Relaxed structures from a DFT study of a Si dangling bond (backed by three C) near the interface of SiO2 on the polar faces of 4H-SiC

They can include metastable forms and reference structures, such as a clean host or a free molecule. Learned potentials proposed many of the starting structures, and made any amorphous part.

A reaction's end (C91H8O63Si120, charge -1, net moment 1 μB), relaxed in r2SCAN:
282
Lattice="11.0972 0 0 -0.4268 11.089 0 -0.8096 0.6209 25.9901" pbc="T T T"
C 4.058 4.634 0.497
C 4.93 1.632 0.637
C 3.166 7.625 0.619
C 7.957 1.041 0.728
C 0.968 5.301 0.72
C 6.154 6.863 0.693
C 8.272 9.028 0.693
C 2.314 10.56 0.749
C 10.847 0.111 0.754
C 1.882 2.382 0.75
C 10.01 3.051 0.776
C 7.029 3.89 0.77
C 9.18 6.067 0.805
C 0.179 8.289 0.794
C 5.3 9.815 0.774
Si 3.623 2.897 1.227
Si 2.75 5.852 1.166
Si 6.592 2.175 1.343
Si 5.734 5.13 1.29
Si 7.85 7.322 1.346
Si 4.873 8.085 1.327
Si 1.891 8.818 1.337
Si 7.029 10.321 1.265
Si 1.456 0.661 1.373
Si 0.602 3.579 1.378
Si 8.734 4.318 1.384
Si -0.229 6.585 1.429
Si 9.979 9.499 1.371
Si 4.03 11.042 1.356
Si 9.629 1.365 1.488
C 2.747 5.844 3.118
C 6.59 2.152 3.227
C 3.616 2.899 3.154
C 5.724 5.112 3.188
C 7.871 7.32 3.227
C 4.874 8.072 3.209
C 1.901 8.806 3.223
C 7.03 10.312 3.183
C 4.031 11.037 3.232
C 1.464 0.669 3.251
C 9.598 1.388 3.32
C 0.615 3.61 3.253
C 8.732 4.357 3.254
C -0.225 6.573 3.28
C 9.996 9.521 3.25
Si 5.306 3.388 3.84
Si 2.337 4.126 3.819
Si 4.444 6.341 3.823
Si 1.492 7.073 3.849
Si 6.587 8.571 3.834
Si 6.168 0.43 3.857
Si 3.181 1.179 3.853
Si 0.206 1.897 3.916
Si 8.295 2.633 3.886
Si 10.441 4.845 3.889
Si 7.434 5.595 3.852
Si 9.578 7.805 3.886
Si 3.603 9.307 3.862
Si 0.615 10.027 3.877
Si 8.722 10.752 3.895
C 6.167 0.42 5.746
C 5.309 3.383 5.737
C 2.338 4.128 5.728
C 7.436 5.597 5.74
C 4.448 6.344 5.724
C 1.489 7.075 5.742
C 6.584 8.567 5.731
C 3.18 1.175 5.752
C 0.196 1.9 5.787
C 8.293 2.634 5.762
C 10.438 4.852 5.764
C 9.58 7.809 5.765
C 3.604 9.305 5.752
C 0.618 10.031 5.768
C 8.72 10.757 5.772
Si 1.477 0.672 6.402
Si 9.575 1.398 6.388
Si 6.583 2.141 6.379
Si 3.609 2.896 6.388
Si 0.635 3.632 6.386
Si 8.723 4.363 6.375
Si 5.724 5.113 6.366
Si 2.757 5.846 6.388
Si -0.221 6.58 6.378
Si 7.859 7.329 6.366
Si 4.878 8.068 6.376
Si 1.905 8.799 6.392
Si 10.006 9.534 6.401
Si 7.011 10.28 6.397
Si 4.034 11.028 6.388
C 8.725 4.362 8.244
C 5.72 5.115 8.246
C -0.218 6.587 8.248
C 7.855 7.337 8.236
C 1.474 0.677 8.283
C 9.573 1.397 8.256
C 6.58 2.134 8.256
C 3.61 2.892 8.281
C 0.638 3.635 8.259
C 2.752 5.845 8.281
C 4.878 8.066 8.268
C 1.905 8.802 8.277
C 10.007 9.54 8.279
C 7.01 10.283 8.284
C 4.034 11.026 8.277
Si 6.99 3.865 8.85
Si 9.155 6.117 8.837
Si 7.87 0.923 8.922
Si 4.882 1.658 8.939
Si 1.906 2.408 8.928
Si 10.033 3.114 8.861
Si 4.025 4.616 8.937
Si 1.048 5.352 8.931
Si 6.157 6.834 8.9
Si 3.18 7.564 8.935
Si 0.195 8.307 8.909
Si 8.293 9.049 8.91
Si 5.303 9.786 8.926
Si 2.33 10.534 8.912
Si -0.668 11.272 8.913
C 10.043 3.101 10.717
C 6.981 3.858 10.698
C 9.151 6.125 10.676
C 7.874 0.926 10.828
C 1.906 2.418 10.823
C 4.021 4.621 10.838
C 1.038 5.347 10.834
C 6.155 6.833 10.792
C 3.178 7.566 10.841
C 0.194 8.307 10.79
C 8.292 9.048 10.8
C 5.304 9.783 10.826
C 2.329 10.545 10.787
C -0.672 11.282 10.8
C 4.885 1.656 10.855
Si 8.731 4.364 11.135
Si 1.47 0.69 11.412
Si 5.755 5.096 11.411
Si -0.265 6.573 11.423
Si 7.873 7.299 11.403
Si 1.896 8.821 11.412
Si 10.013 9.546 11.406
Si 7.016 10.28 11.447
Si 9.583 1.434 11.466
Si 6.605 2.172 11.46
Si 3.602 2.902 11.499
Si 0.596 3.623 11.479
Si 2.727 5.848 11.536
Si 4.887 8.057 11.481
Si 4.024 11.008 11.477
C 8.742 4.334 12.857
C 1.929 8.987 13.25
C 1.47 0.705 13.267
C 5.799 5.083 13.288
C -0.373 6.524 13.265
C 7.874 7.279 13.295
C 10.014 9.566 13.273
C 7.015 10.278 13.333
C 9.576 1.452 13.442
C 6.622 2.181 13.391
C 3.602 2.882 13.439
C 0.565 3.607 13.412
C 2.745 5.803 13.429
C 4.898 8.047 13.42
C 4.045 10.997 13.396
H 1.657 8.019 13.71
Si 7.629 5.436 13.816
Si 9.582 7.814 13.842
Si 8.35 2.884 13.9
Si 10.215 4.806 13.926
Si 0.605 10.093 13.886
Si 8.724 10.779 13.935
Si 6.178 0.441 13.961
Si 3.171 1.139 13.955
Si 0.218 1.885 13.994
Si 5.342 3.409 13.97
Si 4.503 6.285 13.957
Si 6.641 8.521 13.973
Si 3.578 9.253 14.031
Si 2.28 4.124 14.059
Si 1.063 6.456 14.509
C 8.684 4.396 15.178
O 9.509 7.95 15.477
O 0.651 10.223 15.538
O 6.062 0.432 15.582
O 2.968 1.007 15.589
O 5.478 3.612 15.612
O 4.821 6.165 15.586
O 6.965 8.578 15.612
O 3.313 8.945 15.642
O 8.719 10.528 15.572
O 0.432 1.664 15.665
O 2.274 4.208 15.725
Si 8.471 9.014 16.129
Si 1.537 0.548 16.218
H 8.647 4.436 16.264
Si 5.218 4.913 16.545
O 2.462 6.697 17.047
Si 6.224 0.743 17.14
H 10.409 1.722 17.087
Si 2.461 5.073 17.093
Si 3.061 8.209 17.077
O 7.453 1.776 17.318
O 3.961 4.63 17.532
O 4.893 1.459 17.747
O 6.346 5.245 17.66
O 8.752 8.967 17.7
O 4.52 8.171 17.777
O 1.246 11.488 17.823
O 10.023 1.506 17.95
O 6.068 10.399 17.868
O 2.064 9.053 18.05
O 1.528 4.547 18.316
Si 8.618 2.141 18.375
O 8.756 3.76 18.521
Si 5.571 9.045 18.616
O 8.97 6.481 18.696
Si 8.391 7.983 18.922
Si 1.485 10.292 18.916
O 6.777 8.042 19.017
Si 4.582 2.206 19.153
Si 5.916 5.018 19.249
O 3.02 2.587 19.308
O 5.527 3.461 19.447
Si 8.728 5.072 19.473
Si 1.901 3.69 19.649
O 0.069 10.007 19.641
H 4.884 5.926 19.734
O 8.164 1.444 19.77
O 4.873 9.519 19.986
O 7.261 5.215 20.141
O 2.52 10.628 20.146
O 0.548 2.981 20.199
O 4.987 1.131 20.286
O 9.034 8.592 20.266
O 9.833 4.869 20.632
Si 4.069 10.734 20.656
Si 10.089 9.689 20.8
O 2.439 4.651 20.875
Si 8.672 1.164 21.269
Si -0.502 3.595 21.284
O 9.259 10.985 21.307
O 9.527 2.474 21.72
O 1.054 6.697 21.75
O -0.236 9.022 22.063
O 7.353 0.929 22.206
Si 1.654 5.245 22.168
O 4.522 10.649 22.216
O 0.417 4.212 22.495
Si 0.193 7.637 22.747
Si 5.62 11.517 23.053
O 9.964 6.795 23.195
O 2.532 5.512 23.505
O 5.212 1.565 23.815
O 1.139 7.919 24.04
O 8.83 4.462 24.093
O 4.113 3.701 24.219
O 9.761 2.034 24.312
O 5.08 5.991 24.306
O 3.932 8.182 24.263
O 6.673 8.249 24.273
O 2.383 10.117 24.328
O 8.706 10.377 24.327
O 6.159 10.656 24.299
O -0.003 11.241 24.325
O 2.618 1.585 24.36
Si 9.588 5.879 24.465
Si 3.679 5.176 24.603
Si 4.075 2.203 24.742
Si 5.317 7.514 24.817
Si 2.437 8.561 24.761
Si 7.312 9.674 24.831
Si 1.496 11.321 24.898
Si 9.63 11.627 24.881
Si 8.794 3.124 25.04
O 7.439 2.145 25.318
O -0.095 5.667 25.279
O 8.546 6.766 25.346
H 0.99 3.015 25.645
H 6.251 4.499 25.665
H -0.65 8.863 25.688
H 4.458 10.447 25.671

A reaction's end (C91H8O63Si120, charge -1, net moment 1 μB), relaxed in HSE06:
282
Lattice="11.0972 0 0 -0.4268 11.089 0 -0.8096 0.6209 25.9901" pbc="T T T"
C 4.059 4.638 0.507
C 3.168 7.633 0.637
C 7.966 1.058 0.746
C 4.937 1.638 0.654
C 0.972 5.304 0.736
C 6.158 6.867 0.71
C 8.275 9.038 0.711
C 10.853 0.117 0.777
C 1.892 2.388 0.769
C 10.014 3.061 0.799
C 7.031 3.898 0.79
C 9.184 6.073 0.814
C 0.183 8.295 0.817
C 5.307 9.822 0.793
C 2.318 10.569 0.773
Si 3.632 2.903 1.243
Si 2.759 5.857 1.184
Si 5.731 5.134 1.308
Si 4.878 8.089 1.346
Si 7.037 10.333 1.289
Si 1.457 0.672 1.397
Si 6.594 2.184 1.366
Si 0.608 3.578 1.402
Si 8.737 4.325 1.399
Si -0.226 6.59 1.449
Si 7.854 7.328 1.359
Si 1.895 8.826 1.355
Si 9.981 9.506 1.391
Si 4.036 11.05 1.373
Si 9.642 1.371 1.514
C 2.753 5.842 3.131
C 6.591 2.152 3.245
C 3.619 2.9 3.171
C 5.726 5.114 3.204
C 7.875 7.319 3.241
C 4.877 8.076 3.225
C 1.906 8.804 3.24
C 7.035 10.311 3.201
C 4.036 11.04 3.248
C 1.47 0.667 3.273
C 9.6 1.392 3.345
C 0.619 3.611 3.273
C 8.736 4.357 3.27
C -0.223 6.575 3.298
C 9.999 9.525 3.27
Si 5.309 3.386 3.844
Si 2.338 4.126 3.827
Si 4.447 6.343 3.821
Si 6.589 8.573 3.837
Si 6.174 0.427 3.866
Si 3.184 1.177 3.863
Si 0.21 1.895 3.918
Si 8.295 2.63 3.897
Si 10.447 4.844 3.896
Si 7.436 5.593 3.859
Si 1.498 7.067 3.855
Si 9.581 7.804 3.891
Si 3.607 9.309 3.87
Si 0.621 10.025 3.886
Si 8.722 10.754 3.903
C 5.309 3.372 5.747
C 2.343 4.116 5.738
C 7.44 5.588 5.75
C 4.451 6.334 5.73
C 6.588 8.556 5.738
C 6.168 0.408 5.758
C 3.183 1.163 5.766
C 0.2 1.888 5.797
C 8.295 2.625 5.777
C 10.44 4.841 5.775
C 1.492 7.065 5.75
C 9.582 7.799 5.774
C 3.605 9.295 5.764
C 0.619 10.02 5.78
C 8.722 10.746 5.784
Si 1.482 0.66 6.403
Si 9.577 1.388 6.384
Si 6.584 2.131 6.377
Si 3.611 2.884 6.386
Si 0.64 3.621 6.379
Si 8.725 4.354 6.373
Si 5.727 5.103 6.358
Si 2.76 5.836 6.381
Si -0.216 6.571 6.37
Si 7.862 7.32 6.361
Si 4.883 8.059 6.369
Si 1.907 8.791 6.389
Si 10.009 9.524 6.398
Si 7.013 10.271 6.395
Si 4.035 11.017 6.391
C 5.726 5.11 8.244
C -0.212 6.58 8.248
C 7.862 7.33 8.24
C 1.479 0.668 8.295
C 9.577 1.389 8.259
C 6.58 2.124 8.263
C 3.614 2.883 8.289
C 0.645 3.625 8.259
C 8.731 4.355 8.254
C 2.76 5.839 8.281
C 4.886 8.062 8.267
C 1.908 8.794 8.283
C 10.011 9.534 8.286
C 7.014 10.277 8.289
C 4.035 11.02 8.29
Si 10.041 3.104 8.846
Si 6.991 3.856 8.832
Si 9.163 6.114 8.823
Si 7.874 0.916 8.912
Si 4.883 1.65 8.939
Si 1.91 2.399 8.922
Si 4.035 4.607 8.916
Si 1.053 5.344 8.906
Si 6.163 6.83 8.885
Si 3.19 7.563 8.913
Si 0.199 8.3 8.899
Si 8.296 9.045 8.901
Si 5.309 9.783 8.918
Si 2.332 10.521 8.913
Si -0.664 11.265 8.906
C 10.053 3.094 10.709
C 6.984 3.849 10.685
C 9.163 6.122 10.673
C 7.879 0.924 10.825
C 1.91 2.41 10.83
C 4.039 4.61 10.823
C 1.053 5.343 10.818
C 6.167 6.831 10.784
C 3.194 7.568 10.821
C 0.195 8.296 10.791
C 8.296 9.046 10.797
C 5.31 9.784 10.825
C 2.328 10.525 10.804
C -0.667 11.274 10.799
C 4.881 1.65 10.869
Si 8.733 4.355 11.088
Si 1.472 0.676 11.404
Si 9.589 1.426 11.449
Si 6.606 2.165 11.446
Si 5.772 5.093 11.384
Si 2.766 5.843 11.448
Si -0.257 6.561 11.392
Si 7.883 7.3 11.383
Si 1.898 8.799 11.414
Si 10.014 9.542 11.39
Si 7.021 10.28 11.435
Si 3.603 2.902 11.496
Si 0.604 3.62 11.452
Si 4.902 8.06 11.459
Si 4.023 10.998 11.476
C 8.739 4.335 12.812
C 1.476 0.674 13.264
C 5.819 5.079 13.266
C -0.285 6.528 13.294
C 7.901 7.266 13.28
C 1.878 8.793 13.291
C 10.016 9.555 13.262
C 7.02 10.278 13.326
C 9.582 1.45 13.428
C 6.621 2.176 13.38
C 0.564 3.623 13.408
C 2.784 5.856 13.355
C 4.919 8.053 13.403
C 4.02 10.977 13.402
C 3.582 2.919 13.461
Si 10.194 4.79 13.839
Si 7.639 5.433 13.787
Si 9.596 7.811 13.838
Si 8.356 2.878 13.87
Si 4.555 6.295 13.913
Si 1.421 7.068 13.888
Si 0.618 10.042 13.878
Si 8.729 10.773 13.923
Si 6.17 0.428 13.96
Si 3.161 1.145 13.957
Si 0.224 1.87 13.986
Si 5.349 3.412 13.954
Si 2.246 4.194 14.036
Si 6.664 8.523 13.953
Si 3.555 9.213 14.027
C 8.721 4.403 15.129
H 1.262 7.138 15.336
O 4.788 6.159 15.545
O 9.54 7.939 15.471
O 0.669 10.209 15.525
O 6.063 0.443 15.579
O 2.951 1.025 15.589
O 0.424 1.652 15.65
O 5.509 3.626 15.587
O 6.992 8.558 15.586
O 3.325 8.939 15.649
O 8.736 10.509 15.555
O 1.994 4.481 15.655
Si 8.488 8.998 16.116
Si 1.527 0.54 16.21
H 8.704 4.444 16.214
Si 5.182 4.912 16.51
Si 6.213 0.752 17.14
H 10.388 1.756 17.072
Si 2.399 5.135 17.087
O 2.44 6.749 17.086
Si 3.072 8.245 17.105
O 7.443 1.776 17.327
O 3.878 4.572 17.402
O 6.265 5.275 17.647
O 4.88 1.467 17.736
O 8.748 8.942 17.684
O 4.527 8.189 17.793
O 1.22 11.489 17.813
O 10.012 1.551 17.937
O 6.056 10.411 17.863
O 2.075 9.094 18.059
O 1.505 4.593 18.321
Si 8.603 2.157 18.383
O 8.709 3.779 18.51
Si 5.568 9.073 18.637
O 8.938 6.479 18.708
Si 8.383 7.988 18.93
Si 1.474 10.318 18.931
O 6.773 8.076 19.038
Si 4.543 2.219 19.134
Si 5.868 5.037 19.24
O 2.983 2.609 19.27
O 5.472 3.485 19.41
Si 8.686 5.072 19.484
Si 1.88 3.717 19.646
H 4.82 5.937 19.711
O 0.066 10.018 19.652
O 8.177 1.458 19.777
O 4.855 9.556 19.987
O 7.209 5.228 20.126
O 0.524 3.015 20.179
O 2.508 10.659 20.152
O 4.952 1.163 20.274
O 9.045 8.595 20.255
O 9.777 4.851 20.645
Si 4.054 10.767 20.669
Si 10.09 9.686 20.814
O 2.434 4.661 20.869
Si 8.673 1.162 21.28
Si -0.515 3.6 21.29
O 9.245 10.974 21.304
O 9.545 2.457 21.728
O 1.055 6.695 21.761
O -0.237 9.007 22.064
O 7.345 0.939 22.197
Si 1.66 5.246 22.177
O 4.521 10.686 22.215
O 0.419 4.215 22.48
Si 0.202 7.633 22.77
Si 5.623 11.535 23.069
O 9.979 6.792 23.223
O 2.54 5.494 23.506
O 5.218 1.576 23.832
O 1.159 7.925 24.041
O 8.845 4.464 24.119
O 4.126 3.706 24.231
O 9.749 2.034 24.334
O 5.072 6.007 24.315
O 3.936 8.2 24.285
O 6.673 8.259 24.296
O 2.375 10.127 24.344
O 8.709 10.386 24.349
O 6.169 10.66 24.294
O -0.001 11.261 24.35
O 2.628 1.59 24.377
Si 9.595 5.88 24.498
Si 3.683 5.178 24.621
Si 4.08 2.212 24.766
Si 5.316 7.524 24.84
Si 2.442 8.576 24.785
Si 7.316 9.682 24.852
Si 1.498 11.333 24.926
Si 9.632 11.635 24.913
Si 8.796 3.129 25.073
O -0.093 5.68 25.311
O 7.442 2.157 25.355
O 8.554 6.768 25.37
H 0.999 3.018 25.666
H 6.253 4.504 25.686
H -0.647 8.871 25.713
H 4.467 10.456 25.691

A reaction's end (C91H8O63Si120, charge -1, net moment 1 μB), relaxed in HSE06:
282
Lattice="11.0972 0 0 -0.4268 11.089 0 -0.8096 0.6209 25.9901" pbc="T T T"
C 4.058 4.633 0.509
C 3.166 7.623 0.634
C 7.966 1.046 0.74
C 4.936 1.633 0.656
C 0.97 5.299 0.731
C 6.155 6.861 0.709
C 8.272 9.031 0.707
C 10.852 0.112 0.776
C 1.888 2.379 0.77
C 10.016 3.05 0.8
C 7.033 3.889 0.785
C 9.185 6.067 0.812
C 0.182 8.288 0.813
C 5.307 9.816 0.787
C 2.319 10.559 0.77
Si 3.628 2.896 1.244
Si 2.751 5.85 1.182
Si 5.736 5.127 1.301
Si 4.875 8.085 1.341
Si 7.035 10.325 1.283
Si 1.46 0.66 1.394
Si 6.599 2.174 1.361
Si 0.609 3.577 1.398
Si 8.739 4.318 1.4
Si -0.226 6.583 1.447
Si 7.854 7.321 1.356
Si 1.894 8.817 1.355
Si 9.981 9.498 1.387
Si 4.036 11.041 1.371
Si 9.634 1.363 1.51
C 2.752 5.84 3.128
C 6.597 2.148 3.241
C 3.623 2.895 3.165
C 5.729 5.108 3.197
C 7.878 7.317 3.235
C 4.878 8.07 3.22
C 1.906 8.802 3.237
C 7.036 10.31 3.196
C 4.037 11.033 3.245
C 1.47 0.665 3.267
C 9.605 1.385 3.34
C 0.622 3.606 3.27
C 8.738 4.354 3.267
C -0.22 6.569 3.295
C 10.001 9.518 3.264
Si 5.312 3.384 3.848
Si 2.344 4.122 3.829
Si 4.45 6.338 3.829
Si 6.593 8.568 3.841
Si 6.173 0.425 3.868
Si 3.187 1.175 3.863
Si 0.213 1.893 3.931
Si 8.301 2.63 3.898
Si 10.448 4.841 3.9
Si 7.44 5.592 3.858
Si 1.499 7.069 3.86
Si 9.583 7.801 3.896
Si 3.608 9.303 3.873
Si 0.62 10.022 3.889
Si 8.728 10.747 3.908
C 5.316 3.375 5.74
C 2.348 4.121 5.733
C 7.447 5.592 5.742
C 4.456 6.338 5.726
C 1.497 7.069 5.748
C 6.592 8.561 5.734
C 6.172 0.412 5.753
C 3.187 1.167 5.757
C 0.205 1.894 5.798
C 8.301 2.628 5.771
C 10.448 4.846 5.772
C 9.588 7.803 5.772
C 3.609 9.299 5.76
C 0.624 10.025 5.776
C 8.727 10.75 5.782
Si 1.485 0.664 6.41
Si 9.583 1.391 6.392
Si 6.589 2.133 6.38
Si 3.616 2.886 6.388
Si 0.646 3.626 6.389
Si 8.733 4.359 6.378
Si 5.735 5.106 6.36
Si 2.766 5.839 6.389
Si -0.212 6.575 6.381
Si 7.868 7.323 6.367
Si 4.886 8.062 6.376
Si 1.909 8.793 6.399
Si 10.014 9.527 6.409
Si 7.017 10.273 6.401
Si 4.039 11.02 6.396
C 8.74 4.356 8.247
C 5.736 5.106 8.232
C -0.206 6.581 8.249
C 7.865 7.329 8.234
C 1.484 0.666 8.291
C 9.582 1.388 8.256
C 6.587 2.121 8.254
C 3.619 2.875 8.275
C 0.653 3.628 8.259
C 2.765 5.835 8.278
C 4.888 8.058 8.262
C 1.908 8.793 8.281
C 10.015 9.532 8.285
C 7.016 10.276 8.284
C 4.036 11.014 8.283
Si 7.002 3.853 8.833
Si 9.169 6.115 8.838
Si 7.88 0.914 8.918
Si 4.888 1.644 8.94
Si 1.915 2.396 8.93
Si 10.048 3.103 8.854
Si 4.045 4.596 8.908
Si 1.057 5.348 8.927
Si 6.167 6.826 8.889
Si 3.188 7.562 8.926
Si 0.201 8.297 8.922
Si 8.298 9.041 8.909
Si 5.31 9.778 8.925
Si 2.333 10.517 8.929
Si -0.659 11.263 8.916
C 10.065 3.092 10.706
C 7.003 3.838 10.675
C 9.172 6.125 10.678
C 7.886 0.918 10.819
C 1.915 2.405 10.827
C 4.062 4.586 10.792
C 1.063 5.349 10.829
C 6.165 6.822 10.775
C 3.187 7.561 10.82
C 0.189 8.298 10.803
C 8.29 9.041 10.792
C 5.308 9.775 10.819
C 2.325 10.516 10.807
C -0.664 11.274 10.798
C 4.891 1.637 10.857
Si 8.749 4.358 11.094
Si 1.474 0.67 11.422
Si 6.615 2.157 11.446
Si 5.789 5.078 11.376
Si 2.795 5.823 11.433
Si 7.878 7.297 11.394
Si 10.004 9.546 11.408
Si 7.018 10.276 11.436
Si 9.595 1.426 11.458
Si 3.615 2.887 11.491
Si 0.616 3.629 11.463
Si -0.245 6.574 11.456
Si 4.892 8.05 11.462
Si 1.884 8.786 11.467
Si 4.018 10.986 11.482
C 8.765 4.337 12.813
C 5.88 5.048 13.25
C 1.461 0.691 13.275
C 2.982 5.706 13.283
C -0.344 6.558 13.324
C 7.854 7.281 13.282
C 1.849 8.826 13.307
C 9.973 9.584 13.263
C 7.001 10.285 13.316
C 9.585 1.464 13.429
C 6.634 2.167 13.371
C 3.606 2.881 13.442
C 0.58 3.645 13.404
C 4.896 8.04 13.391
C 4.017 10.965 13.397
H 2.346 6.49 13.735
Si 10.211 4.821 13.844
Si 7.666 5.436 13.781
Si 8.367 2.888 13.868
Si 5.365 3.397 13.944
Si 4.648 6.259 13.891
Si 9.547 7.84 13.858
Si 6.619 8.537 13.949
Si 0.583 10.038 13.908
Si 8.707 10.789 13.918
Si 6.158 0.427 13.955
Si 3.159 1.126 13.951
Si 0.228 1.898 13.99
Si 2.289 4.159 14.019
Si 3.517 9.197 14.015
Si 0.948 7.482 14.474
C 8.728 4.405 15.126
O 4.85 6.158 15.53
O 9.357 7.923 15.489
O 0.625 10.291 15.55
O 6.055 0.467 15.576
O 2.956 1.052 15.588
O 5.51 3.615 15.579
O 2.049 4.468 15.63
O 6.877 8.626 15.59
O 8.678 10.537 15.554
O 0.431 1.728 15.661
O 3.341 8.987 15.653
Si 8.38 9.038 16.122
Si 1.524 0.602 16.218
H 8.701 4.45 16.21
Si 5.2 4.907 16.501
Si 6.196 0.766 17.136
H 10.385 1.795 17.066
Si 2.413 5.149 17.055
O 2.45 6.756 17.074
Si 3.041 8.263 17.08
O 7.425 1.792 17.336
O 3.893 4.592 17.399
O 6.282 5.26 17.647
O 4.868 1.486 17.74
O 8.67 8.994 17.691
O 1.651 0.45 17.825
O 4.486 8.209 17.804
O 10.003 1.577 17.927
O 6.028 10.428 17.872
O 2.045 9.113 18.044
O 1.511 4.601 18.29
Si 8.594 2.178 18.375
O 8.702 3.799 18.518
Si 5.536 9.084 18.636
O 8.917 6.512 18.712
Si 8.346 8.017 18.926
Si 1.462 10.341 18.915
Si 4.534 2.235 19.136
O 6.736 8.082 19.052
Si 5.86 5.047 19.233
O 2.975 2.624 19.278
O 5.463 3.498 19.43
Si 8.67 5.101 19.48
Si 1.873 3.739 19.621
O 0.054 10.043 19.648
H 4.813 5.954 19.693
O 8.177 1.476 19.776
O 4.845 9.57 20.001
O 7.197 5.245 20.131
O 0.512 3.048 20.164
O 2.492 10.669 20.15
O 4.939 1.179 20.281
O 9.019 8.626 20.251
O 9.763 4.883 20.646
Si 4.037 10.782 20.663
Si 10.077 9.707 20.801
O 2.424 4.682 20.854
Si 8.673 1.184 21.274
Si -0.526 3.627 21.273
O 9.247 10.997 21.318
O 9.539 2.483 21.729
O 1.055 6.715 21.76
O -0.257 9.018 22.058
O 7.347 0.955 22.201
Si 1.653 5.26 22.16
O 4.504 10.707 22.218
O 0.409 4.236 22.472
Si 0.19 7.647 22.757
Si 5.622 11.54 23.056
O 9.975 6.795 23.222
O 2.535 5.501 23.499
O 5.232 1.578 23.849
O 1.141 7.934 24.043
O 8.839 4.461 24.127
O 4.109 3.701 24.238
O 9.762 2.032 24.336
O 5.072 5.995 24.321
O 3.929 8.183 24.284
O 6.671 8.25 24.301
O 6.167 10.653 24.28
O 2.63 1.581 24.382
O 2.384 10.119 24.352
O 8.71 10.38 24.356
O 0.001 11.249 24.352
Si 9.596 5.879 24.49
Si 3.673 5.177 24.611
Si 4.081 2.206 24.764
Si 5.314 7.516 24.835
Si 2.436 8.565 24.777
Si 7.31 9.679 24.843
Si 1.501 11.323 24.922
Si 9.633 11.629 24.906
Si 8.803 3.121 25.069
O -0.094 5.672 25.309
O 7.454 2.142 25.355
O 8.555 6.762 25.37
H 0.995 3.008 25.666
H 6.255 4.496 25.681
H -0.646 8.863 25.709
H 4.469 10.449 25.685
